Relaxed structures from a DFT study of HF adsorbed on Ru(0001) precovered with 5.9 N per nm²

They can include metastable forms and reference structures, such as a clean host or a free molecule. Learned potentials proposed many of the starting structures, and made any amorphous part.

A slab (FHN6Ru64), relaxed in rev-vdW-DF2 with the first 32 atoms held:
72
Lattice="10.8425 0 0 -5.4212 9.3898 0 0 0 22.5" pbc="T T F"
Ru 0 1.565 6
Ru 2.711 1.565 6
Ru 5.421 1.565 6
Ru 8.132 1.565 6
Ru -1.355 3.912 6
Ru 1.355 3.912 6
Ru 4.066 3.912 6
Ru 6.777 3.912 6
Ru -2.711 6.26 6
Ru 0 6.26 6
Ru 2.711 6.26 6
Ru 5.421 6.26 6
Ru -4.066 8.607 6
Ru -1.355 8.607 6
Ru 1.355 8.607 6
Ru 4.066 8.607 6
Ru 1.355 0.783 8.138
Ru 4.066 0.783 8.138
Ru 6.777 0.783 8.138
Ru 9.487 0.783 8.138
Ru 0 3.13 8.138
Ru 2.711 3.13 8.138
Ru 5.421 3.13 8.138
Ru 8.132 3.13 8.138
Ru -1.355 5.477 8.138
Ru 1.355 5.477 8.138
Ru 4.066 5.477 8.138
Ru 6.777 5.477 8.138
Ru -2.711 7.825 8.138
Ru 0 7.825 8.138
Ru 2.711 7.825 8.138
Ru 5.421 7.825 8.138
Ru 8.127 1.578 10.246
Ru -1.353 3.908 10.244
Ru -4.058 8.604 10.249
Ru -1.366 8.596 10.25
Ru -0.007 1.579 10.3
Ru 2.702 1.554 10.296
Ru 5.432 1.572 10.279
Ru 1.367 3.909 10.299
Ru 4.071 3.919 10.25
Ru 6.788 3.904 10.305
Ru 2.731 6.25 10.25
Ru -2.707 6.276 10.304
Ru -0.014 6.266 10.272
Ru 5.405 6.252 10.314
Ru 1.358 8.604 10.296
Ru 4.074 8.596 10.28
Ru 9.499 0.734 12.389
Ru 4.098 0.815 12.385
Ru 6.751 0.77 12.382
Ru 1.305 0.853 12.407
Ru 0.073 3.143 12.421
Ru 2.67 3.058 12.409
Ru 5.447 3.101 12.382
Ru 8.112 3.138 12.441
Ru -1.343 5.508 12.365
Ru 1.31 5.49 12.385
Ru 6.786 5.471 12.355
Ru 0.026 7.805 12.385
Ru 5.393 7.817 12.385
Ru 2.717 7.851 12.385
Ru 4.093 5.488 12.473
Ru -2.71 7.8 12.463
N 8.124 1.467 13.479
N 4.09 3.791 13.485
N -1.3 4.003 13.519
N 2.628 6.313 13.482
N -4.166 8.65 13.487
N -1.258 8.648 13.48
H 8.018 4.809 14.712
F 7.182 5.271 14.765

A slab (FHN6Ru64), relaxed in rev-vdW-DF2 with the first 32 atoms held:
72
Lattice="10.8425 0 0 -5.4212 9.3898 0 0 0 22.5" pbc="T T F"
Ru 0 1.565 6
Ru 2.711 1.565 6
Ru 5.421 1.565 6
Ru 8.132 1.565 6
Ru -1.355 3.912 6
Ru 1.355 3.912 6
Ru 4.066 3.912 6
Ru 6.777 3.912 6
Ru -2.711 6.26 6
Ru 0 6.26 6
Ru 2.711 6.26 6
Ru 5.421 6.26 6
Ru -4.066 8.607 6
Ru -1.355 8.607 6
Ru 1.355 8.607 6
Ru 4.066 8.607 6
Ru 1.355 0.783 8.138
Ru 4.066 0.783 8.138
Ru 6.777 0.783 8.138
Ru 9.487 0.783 8.138
Ru 0 3.13 8.138
Ru 2.711 3.13 8.138
Ru 5.421 3.13 8.138
Ru 8.132 3.13 8.138
Ru -1.355 5.477 8.138
Ru 1.355 5.477 8.138
Ru 4.066 5.477 8.138
Ru 6.777 5.477 8.138
Ru -2.711 7.825 8.138
Ru 0 7.825 8.138
Ru 2.711 7.825 8.138
Ru 5.421 7.825 8.138
Ru -0.002 1.561 10.242
Ru 8.147 1.556 10.245
Ru 2.717 6.253 10.249
Ru 2.715 1.554 10.274
Ru 5.424 1.567 10.295
Ru -1.341 3.897 10.3
Ru 1.359 3.921 10.296
Ru 4.071 3.929 10.25
Ru 6.765 3.927 10.28
Ru -2.709 6.262 10.252
Ru -0.011 6.258 10.297
Ru 5.413 6.251 10.313
Ru -4.049 8.596 10.305
Ru -1.373 8.603 10.251
Ru 1.368 8.605 10.278
Ru 4.063 8.622 10.306
Ru 1.395 0.774 12.367
Ru 4.063 0.812 12.384
Ru 6.757 0.764 12.381
Ru 9.485 0.76 12.445
Ru 2.698 3.085 12.386
Ru 5.451 3.117 12.386
Ru 0.05 3.182 12.421
Ru 8.1 3.161 12.387
Ru -1.312 5.397 12.406
Ru 1.273 5.48 12.408
Ru 6.756 5.456 12.385
Ru 0.048 7.839 12.387
Ru 5.422 7.833 12.356
Ru 2.698 7.854 12.382
Ru 4.09 5.494 12.47
Ru -2.731 7.837 12.462
N 0.113 1.559 13.517
N 8.046 1.606 13.48
N 4.079 3.808 13.48
N -2.72 6.146 13.484
N 2.621 6.33 13.488
N -1.271 8.665 13.481
H 5.468 9.221 14.717
F 5.445 8.266 14.766

A slab (FHN6Ru64), relaxed in rev-vdW-DF2 with the first 32 atoms held:
72
Lattice="10.8425 0 0 -5.4212 9.3898 0 0 0 22.5" pbc="T T F"
Ru 0 1.565 6
Ru 2.711 1.565 6
Ru 5.421 1.565 6
Ru 8.132 1.565 6
Ru -1.355 3.912 6
Ru 1.355 3.912 6
Ru 4.066 3.912 6
Ru 6.777 3.912 6
Ru -2.711 6.26 6
Ru 0 6.26 6
Ru 2.711 6.26 6
Ru 5.421 6.26 6
Ru -4.066 8.607 6
Ru -1.355 8.607 6
Ru 1.355 8.607 6
Ru 4.066 8.607 6
Ru 1.355 0.783 8.138
Ru 4.066 0.783 8.138
Ru 6.777 0.783 8.138
Ru 9.487 0.783 8.138
Ru 0 3.13 8.138
Ru 2.711 3.13 8.138
Ru 5.421 3.13 8.138
Ru 8.132 3.13 8.138
Ru -1.355 5.477 8.138
Ru 1.355 5.477 8.138
Ru 4.066 5.477 8.138
Ru 6.777 5.477 8.138
Ru -2.711 7.825 8.138
Ru 0 7.825 8.138
Ru 2.711 7.825 8.138
Ru 5.421 7.825 8.138
Ru 5.438 1.555 10.249
Ru 8.13 1.558 10.249
Ru 1.359 3.926 10.249
Ru 0.007 6.253 10.249
Ru 0 1.553 10.28
Ru 2.713 1.566 10.298
Ru -1.349 3.924 10.294
Ru 4.056 3.925 10.28
Ru 6.786 3.9 10.296
Ru -2.721 6.261 10.296
Ru 2.702 6.25 10.299
Ru 5.423 6.263 10.251
Ru -4.082 8.603 10.252
Ru -1.343 8.605 10.28
Ru 1.355 8.625 10.3
Ru 4.081 8.598 10.301
Ru 2.713 7.826 12.332
Ru 1.352 0.81 12.386
Ru 4.049 0.763 12.384
Ru 9.521 0.767 12.387
Ru -0.014 3.085 12.387
Ru 2.74 3.117 12.387
Ru 5.39 3.16 12.388
Ru 8.178 3.197 12.405
Ru 6.818 5.402 12.404
Ru -1.436 5.484 12.407
Ru 4.042 5.459 12.385
Ru -2.663 7.838 12.389
Ru -0.003 7.856 12.387
Ru 6.786 0.746 12.471
Ru 1.383 5.5 12.471
Ru 5.387 7.838 12.473
N 5.341 1.604 13.479
N 8.248 1.606 13.507
N 1.37 3.812 13.476
N 5.41 6.138 13.486
N -0.092 6.331 13.488
N -3.985 8.663 13.479
H 8.199 1.96 15.298
F 8.165 2.231 16.206

A slab (FHN6Ru64), relaxed in rev-vdW-DF2 with the first 32 atoms held:
72
Lattice="10.8425 0 0 -5.4212 9.3898 0 0 0 22.5" pbc="T T F"
Ru 0 1.565 6
Ru 2.711 1.565 6
Ru 5.421 1.565 6
Ru 8.132 1.565 6
Ru -1.355 3.912 6
Ru 1.355 3.912 6
Ru 4.066 3.912 6
Ru 6.777 3.912 6
Ru -2.711 6.26 6
Ru 0 6.26 6
Ru 2.711 6.26 6
Ru 5.421 6.26 6
Ru -4.066 8.607 6
Ru -1.355 8.607 6
Ru 1.355 8.607 6
Ru 4.066 8.607 6
Ru 1.355 0.783 8.138
Ru 4.066 0.783 8.138
Ru 6.777 0.783 8.138
Ru 9.487 0.783 8.138
Ru 0 3.13 8.138
Ru 2.711 3.13 8.138
Ru 5.421 3.13 8.138
Ru 8.132 3.13 8.138
Ru -1.355 5.477 8.138
Ru 1.355 5.477 8.138
Ru 4.066 5.477 8.138
Ru 6.777 5.477 8.138
Ru -2.711 7.825 8.138
Ru 0 7.825 8.138
Ru 2.711 7.825 8.138
Ru 5.421 7.825 8.138
Ru 5.438 1.555 10.25
Ru 8.13 1.557 10.249
Ru 1.359 3.926 10.249
Ru 0.007 6.253 10.249
Ru 0 1.552 10.28
Ru 2.713 1.566 10.298
Ru -1.348 3.924 10.294
Ru 4.056 3.924 10.28
Ru 6.786 3.9 10.296
Ru 2.701 6.25 10.299
Ru -2.721 6.261 10.296
Ru 5.423 6.263 10.252
Ru -4.082 8.603 10.252
Ru -1.343 8.605 10.28
Ru 1.355 8.625 10.3
Ru 4.081 8.598 10.301
Ru 2.713 7.825 12.332
Ru 1.352 0.81 12.386
Ru 4.049 0.763 12.384
Ru 9.52 0.768 12.388
Ru -0.014 3.085 12.387
Ru 2.74 3.117 12.386
Ru 5.39 3.16 12.388
Ru 8.178 3.197 12.403
Ru 6.818 5.402 12.404
Ru -1.436 5.484 12.407
Ru 4.042 5.459 12.385
Ru -2.663 7.838 12.389
Ru -0.003 7.856 12.387
Ru 6.786 0.746 12.471
Ru 1.383 5.5 12.471
Ru 5.387 7.838 12.473
N 5.34 1.604 13.479
N 8.247 1.605 13.508
N 1.369 3.811 13.476
N 5.41 6.138 13.485
N -0.092 6.331 13.488
N -3.985 8.663 13.479
H 8.107 2.208 15.245
F 8.004 2.684 16.058

A slab (FHN6Ru64), relaxed in rev-vdW-DF2 with the first 32 atoms held:
72
Lattice="10.8425 0 0 -5.4212 9.3898 0 0 0 22.5" pbc="T T F"
Ru 0 1.565 6
Ru 2.711 1.565 6
Ru 5.421 1.565 6
Ru 8.132 1.565 6
Ru -1.355 3.912 6
Ru 1.355 3.912 6
Ru 4.066 3.912 6
Ru 6.777 3.912 6
Ru -2.711 6.26 6
Ru 0 6.26 6
Ru 2.711 6.26 6
Ru 5.421 6.26 6
Ru -4.066 8.607 6
Ru -1.355 8.607 6
Ru 1.355 8.607 6
Ru 4.066 8.607 6
Ru 1.355 0.783 8.138
Ru 4.066 0.783 8.138
Ru 6.777 0.783 8.138
Ru 9.487 0.783 8.138
Ru 0 3.13 8.138
Ru 2.711 3.13 8.138
Ru 5.421 3.13 8.138
Ru 8.132 3.13 8.138
Ru -1.355 5.477 8.138
Ru 1.355 5.477 8.138
Ru 4.066 5.477 8.138
Ru 6.777 5.477 8.138
Ru -2.711 7.825 8.138
Ru 0 7.825 8.138
Ru 2.711 7.825 8.138
Ru 5.421 7.825 8.138
Ru 2.719 1.562 10.248
Ru -1.359 3.926 10.25
Ru 0 6.256 10.25
Ru 4.083 8.598 10.249
Ru 0.007 1.557 10.28
Ru 5.412 1.554 10.25
Ru 8.133 1.562 10.296
Ru 1.348 3.921 10.296
Ru 4.059 3.901 10.294
Ru 6.786 3.92 10.28
Ru -2.697 6.252 10.3
Ru 2.726 6.258 10.296
Ru 5.427 6.266 10.251
Ru -4.082 8.599 10.301
Ru -1.352 8.62 10.3
Ru 1.339 8.61 10.28
Ru -2.709 7.824 12.332
Ru 1.327 0.772 12.387
Ru 6.802 0.764 12.387
Ru 9.493 0.811 12.385
Ru 0.01 3.082 12.393
Ru 8.107 3.118 12.381
Ru 2.662 3.196 12.405
Ru 5.454 3.161 12.386
Ru 4.03 5.404 12.406
Ru 1.439 5.48 12.406
Ru 6.809 5.454 12.392
Ru 2.667 7.838 12.386
Ru 0.003 7.855 12.386
Ru 4.059 0.747 12.471
Ru -1.38 5.5 12.462
Ru 5.454 7.838 12.475
N 2.602 1.611 13.49
N 5.514 1.603 13.478
N -1.366 3.817 13.499
N 5.441 6.139 13.482
N 0.096 6.329 13.487
N 3.987 8.662 13.48
H -2.171 4.301 15.161
F 8.045 4.655 15.775
